Crystal record: ScZr3P2 (I4mm)

ScZr3P2 was derived from HfTi3P2 (I4mm; itself a constructed crystal) by replacing Hf by Sc, then replacing Ti by Zr.

Our DFT code relaxed the cell in r2SCAN, with our DFT code's soft PAW datasets, plane waves to 500 eV, Gaussian smearing of 0.1 eV. A copy was also relaxed with the hybrid HSE06 (our DFT code), PBEsol (our DFT code) and the machine-learned potential PET-OMAD-S.

Computing times, on virtual CPUs of a shared Intel Xeon server
Method | k-points | One run
r2SCAN (our DFT code) | 10×10×10 | 1.9 min on 1 CPU
r2SCAN (VASP) | 10×10×10 | not given
PBEsol (our DFT code) | 10×10×10 | 79 s on 1 CPU
OFR2 (VASP) | 10×10×10 | not given
LAK (VASP) | 10×10×10 | not given
HSE06 (our DFT code) | 10×10×10 | 66 s on 12 CPUs
PET-OMAD-S | n/a | under 1 s on 1 CPU
One run is the wall time to compute the 6-atom cell from scratch, at fixed geometry with those k-points, plus any analysis of its bands, orbitals and charges, which differs between methods.

The formation energy's elemental references include orthorhombic P. HSE06 tends to make a metal's bands too wide and its moments too large, so a GGA is often nearer to measurement. The density of states is a broadened average over interpolated bands, and can be 20% or more from the value at the Fermi level itself.

The crystal is tetragonal, I4mm (No. 107), with a = 3.871 Å, c = 14.843 Å. Its sites are P 2a (0, 0, 0.4557), 2a (0, 0, 0.1797); Zr 2a (0, 0, 0.6383), 4b (0, 1/2, 0.3176); Sc 2a (0, 0, 0.9988).

Formation energy (eV/atom): r2SCAN gives −1.139, HSE06 gives −1.138, PBEsol gives −1.130, PET-OMAD-S gives −1.129
Volume per atom (Å³): r2SCAN gives 18.54, HSE06 gives 18.33, PBEsol gives 17.95, PET-OMAD-S gives 18.05
Bulk modulus (GPa): PET-OMAD-S gives 125
Density of states within 0.4 eV of E_F (states/eV per atom): r2SCAN gives 0.58, HSE06 gives 0.49, PBEsol gives 0.57

It has no band gap in r2SCAN, and the states at the Fermi level are mainly Zr d. It has none in HSE06 either.

At 0 K, PET-OMAD-S finds no imaginary vibration in a supercell of 24 atoms.